Relaxed structures: Fd-3m C(110) on R3m CsGeI3(11-20)

6 cells of C(110) on 1 of CsGeI3(11-20), with [1-1-1] along [1-10-1]; the film is strained by −1.5% and −4.3% in the plane and +0.6% along its normal. The learned potential PET-MAD placed the film on the substrate, for up to three pairs of terminations. DFT then relaxed up to 6 Å on each side of the interface, with the rest of the substrate held and the rest of the film rigid, and the same atoms of each slab alone.

The interface (C132Cs6Ge6H12I18), relaxed in r2SCAN+rVV10:
174
Lattice="5.9553 0 0 0.2331 8.5009 0 0 0 53.76" pbc="T T F"
I 3.172 2.799 7.311
Ge 3.184 0.594 8.902
I 5.899 0.033 8.987
Cs 0.163 4.217 9.465
I 3.145 6.309 11.216
I 3.036 1.965 11.282
I 6.019 4.215 13.323
Ge 3.276 4.501 13.323
Cs 6.187 8.499 13.323
I 3.01 2.07 15.427
I 3.126 6.321 15.389
Ge 3.16 0.25 17.492
Cs 6.07 4.248 17.492
I 6.135 8.465 17.492
I 3.01 2.07 19.558
I 3.126 6.321 19.596
I 6.019 4.215 21.662
Ge 3.276 4.501 21.662
Cs 6.187 8.499 21.662
I 3.126 6.321 23.728
I 3.01 2.07 23.766
Ge 3.16 0.25 25.832
Cs 6.07 4.248 25.832
I 6.135 8.465 25.832
I 3.215 2.176 27.869
I 3.065 6.375 27.899
Cs 0.455 0.447 29.808
I 3.83 6.624 31.035
I 0.765 4.937 31.3
Ge 3.26 2.66 31.701
C 4.138 1.507 33.133
C 3.679 4.316 33.053
C 4.293 5.705 33.061
C 5.767 5.803 33.148
C 2.146 0.086 33.204
C 5.592 1.593 33.232
C 0.277 2.821 33.2
C 1.749 2.916 33.163
C 0.379 7.165 33.204
C 1.764 7.299 33.24
C 3.537 0.191 33.292
C 2.235 4.286 33.256
C 5.678 3.659 34.342
C 2.321 6.442 34.338
C 3.805 6.451 34.34
C 0.155 0.795 34.369
C 1.627 0.846 34.389
C 2.186 2.225 34.428
C 3.665 2.23 34.435
C 4.191 3.637 34.37
C 0.26 5.056 34.381
C 1.748 5.067 34.39
C 4.329 7.868 34.366
C 5.801 7.902 34.373
C 4.262 5.762 35.645
C 1.831 7.182 35.647
C 2.116 0.101 35.658
C 3.606 0.09 35.668
C 4.146 1.51 35.668
C 5.634 1.514 35.665
C 0.202 2.93 35.653
C 1.698 2.937 35.672
C 3.728 4.348 35.653
C 2.234 4.35 35.67
C 5.751 5.768 35.658
C 0.337 7.183 35.656
C 0.154 0.806 36.925
C 1.647 0.805 36.925
C 2.178 2.223 36.925
C 3.671 2.222 36.925
C 4.202 3.64 36.925
C 5.695 3.639 36.925
C 0.271 5.056 36.925
C 1.763 5.056 36.925
C 2.295 6.473 36.925
C 3.787 6.473 36.925
C 4.319 7.89 36.925
C 5.811 7.89 36.925
C 2.12 0.098 38.191
C 3.612 0.097 38.191
C 4.144 1.514 38.191
C 5.636 1.514 38.191
C 0.212 2.931 38.191
C 1.705 2.931 38.191
C 2.237 4.348 38.191
C 3.729 4.348 38.191
C 4.26 5.765 38.191
C 5.753 5.764 38.191
C 0.329 7.182 38.191
C 1.822 7.181 38.191
C 0.154 0.806 39.457
C 1.647 0.805 39.457
C 2.178 2.223 39.457
C 3.671 2.222 39.457
C 4.202 3.64 39.457
C 5.695 3.639 39.457
C 0.271 5.056 39.457
C 1.763 5.056 39.457
C 2.295 6.473 39.457
C 3.787 6.473 39.457
C 4.319 7.89 39.457
C 5.811 7.89 39.457
C 2.12 0.098 40.722
C 3.612 0.097 40.722
C 4.144 1.514 40.722
C 5.636 1.514 40.722
C 0.212 2.931 40.722
C 1.705 2.931 40.722
C 2.237 4.348 40.722
C 3.729 4.348 40.722
C 4.26 5.765 40.722
C 5.753 5.764 40.722
C 0.329 7.182 40.722
C 1.822 7.181 40.722
C 0.154 0.806 41.988
C 1.647 0.805 41.988
C 2.178 2.223 41.988
C 3.671 2.222 41.988
C 4.202 3.64 41.988
C 5.695 3.639 41.988
C 0.271 5.056 41.988
C 1.763 5.056 41.988
C 2.295 6.473 41.988
C 3.787 6.473 41.988
C 4.319 7.89 41.988
C 5.811 7.89 41.988
C 2.12 0.098 43.25
C 3.613 0.097 43.25
C 4.144 1.515 43.25
C 5.637 1.513 43.25
C 0.212 2.932 43.25
C 1.705 2.93 43.25
C 2.236 4.348 43.25
C 3.729 4.347 43.25
C 4.26 5.765 43.25
C 5.753 5.764 43.25
C 0.329 7.182 43.25
C 1.822 7.181 43.25
C 0.155 0.805 44.513
C 1.647 0.806 44.513
C 2.179 2.222 44.513
C 3.671 2.223 44.513
C 4.203 3.639 44.513
C 5.695 3.64 44.513
C 0.271 5.056 44.513
C 1.763 5.056 44.513
C 2.295 6.473 44.513
C 3.787 6.473 44.513
C 4.319 7.89 44.513
C 5.811 7.89 44.513
C 2.124 0.088 45.76
C 3.61 0.107 45.76
C 4.148 1.505 45.76
C 5.633 1.523 45.76
C 0.217 2.922 45.76
C 1.702 2.94 45.76
C 2.24 4.338 45.76
C 3.726 4.357 45.76
C 4.264 5.755 45.76
C 5.75 5.774 45.76
C 0.333 7.172 45.76
C 1.819 7.191 45.76
H 1.775 0.591 46.658
H 0.032 1.022 46.657
H 3.799 2.008 46.658
H 2.056 2.439 46.657
H 5.823 3.425 46.658
H 4.08 3.855 46.657
H 1.892 4.842 46.658
H 0.149 5.272 46.657
H 3.916 6.259 46.658
H 2.172 6.689 46.657
H 5.939 7.675 46.658
H 4.196 8.106 46.657

The strained slab of Fd-3m C(110) alone (C132H12), relaxed in r2SCAN+rVV10:
144
Lattice="5.9553 0 0 0.2331 8.5009 0 0 0 26.88" pbc="T T F"
C 2.177 0.268 6.738
C 3.573 0.407 6.737
C 4.201 1.684 6.738
C 5.597 1.824 6.737
C 0.269 3.101 6.739
C 1.666 3.24 6.739
C 2.293 4.518 6.74
C 3.689 4.657 6.74
C 4.317 5.934 6.741
C 5.713 6.075 6.74
C 0.386 7.352 6.74
C 1.783 7.491 6.739
C 0.178 1.025 7.853
C 1.641 1.07 7.852
C 2.201 2.441 7.856
C 3.665 2.485 7.854
C 4.226 3.856 7.856
C 5.69 3.901 7.856
C 0.294 5.273 7.855
C 1.758 5.319 7.856
C 2.32 6.691 7.856
C 3.785 6.735 7.857
C 4.343 8.108 7.853
C 5.808 8.154 7.855
C 2.13 0.341 9.147
C 3.621 0.336 9.148
C 4.152 1.755 9.148
C 5.644 1.753 9.147
C 0.223 3.17 9.15
C 1.714 3.174 9.149
C 2.248 4.59 9.15
C 3.739 4.589 9.15
C 5.763 6.006 9.149
C 0.34 7.423 9.149
C 1.831 7.425 9.149
C 4.272 6.004 9.151
C 0.165 1.048 10.413
C 1.658 1.047 10.413
C 2.189 2.465 10.413
C 3.682 2.464 10.413
C 4.213 3.881 10.413
C 5.706 3.881 10.413
C 0.282 5.298 10.413
C 1.774 5.298 10.413
C 2.305 6.715 10.413
C 3.798 6.715 10.413
C 4.33 8.132 10.413
C 5.822 8.132 10.413
C 2.131 0.339 11.679
C 3.623 0.339 11.679
C 4.155 1.756 11.679
C 5.647 1.756 11.679
C 0.223 3.173 11.679
C 1.716 3.173 11.679
C 2.247 4.59 11.679
C 3.74 4.59 11.679
C 4.271 6.007 11.679
C 5.764 6.006 11.679
C 0.34 7.423 11.679
C 1.833 7.423 11.679
C 0.165 1.048 12.945
C 1.658 1.047 12.945
C 2.189 2.465 12.945
C 3.682 2.464 12.945
C 4.213 3.881 12.945
C 5.706 3.881 12.945
C 0.282 5.298 12.945
C 1.774 5.298 12.945
C 2.305 6.715 12.945
C 3.798 6.715 12.945
C 4.33 8.132 12.945
C 5.822 8.132 12.945
C 2.131 0.339 14.211
C 3.623 0.339 14.211
C 4.155 1.756 14.211
C 5.647 1.756 14.211
C 0.223 3.173 14.211
C 1.716 3.173 14.211
C 2.247 4.59 14.211
C 3.74 4.59 14.211
C 4.271 6.007 14.211
C 5.764 6.006 14.211
C 0.34 7.423 14.211
C 1.833 7.423 14.211
C 0.165 1.048 15.477
C 1.658 1.047 15.477
C 2.189 2.465 15.477
C 3.682 2.464 15.477
C 4.213 3.881 15.477
C 5.706 3.881 15.477
C 0.282 5.298 15.477
C 1.774 5.298 15.477
C 2.305 6.715 15.477
C 3.798 6.715 15.477
C 4.33 8.132 15.477
C 5.822 8.132 15.477
C 2.131 0.34 16.738
C 3.624 0.338 16.738
C 4.155 1.757 16.738
C 5.647 1.755 16.738
C 0.223 3.173 16.738
C 1.716 3.172 16.738
C 2.247 4.59 16.738
C 3.74 4.589 16.738
C 4.271 6.007 16.738
C 5.764 6.006 16.738
C 0.34 7.424 16.738
C 1.833 7.423 16.738
C 0.166 1.047 18.001
C 1.658 1.048 18.001
C 2.189 2.464 18.001
C 3.682 2.465 18.001
C 4.213 3.881 18.001
C 5.706 3.882 18.001
C 0.282 5.298 18.001
C 1.774 5.298 18.001
C 2.306 6.715 18.001
C 3.798 6.715 18.001
C 4.33 8.132 18.001
C 5.822 8.132 18.001
C 2.135 0.33 19.248
C 3.62 0.348 19.248
C 4.159 1.747 19.248
C 5.644 1.765 19.248
C 0.227 3.163 19.248
C 1.713 3.182 19.248
C 2.251 4.58 19.248
C 3.737 4.599 19.248
C 4.275 5.997 19.248
C 5.761 6.016 19.248
C 0.344 7.414 19.248
C 1.829 7.433 19.248
H 1.786 0.833 20.147
H 0.043 1.264 20.146
H 3.81 2.25 20.147
H 2.067 2.68 20.146
H 5.834 3.667 20.147
H 4.091 4.097 20.146
H 1.902 5.084 20.147
H 0.159 5.514 20.146
H 3.926 6.5 20.147
H 2.183 6.931 20.146
H 5.95 7.917 20.147
H 4.207 8.348 20.146
